Relaxed crystal structures

Mo2O3(OH) (P1), relaxed in r2SCAN+U:
{"group": "P1", "cell": {"a": 3.143, "b": 4.624, "c": 5.056, "alpha": 92, "beta": 91.46, "gamma": 90.61}, "sites": [["Mo", "1a", 0, 0, 0], ["Mo", "1a", 0.499, 0.5204, 0.4796], ["O", "1a", 0.0015, 0.2465, 0.6372], ["O", "1a", 0.4819, 0.2378, 0.149], ["O", "1a", 0.5171, 0.7889, 0.8207], ["O", "1a", 0.998, 0.77, 0.3271], ["H", "1a", 0.9988, 0.0705, 0.5161]]}

FeMoO3 (C2/m), relaxed in r2SCANh:
{"group": "C2/m", "cell": {"a": 13.041, "b": 2.971, "c": 6.155, "beta": 108.85}, "sites": [["Fe", "4i", 0.0826, 0, 0.8107], ["Mo", "4i", 0.3252, 0, 0.6393], ["O", "4i", 0.1637, 0, 0.1195], ["O", "4i", 0.5057, 0, 0.2554], ["O", "4i", 0.1614, 0, 0.5947]]}
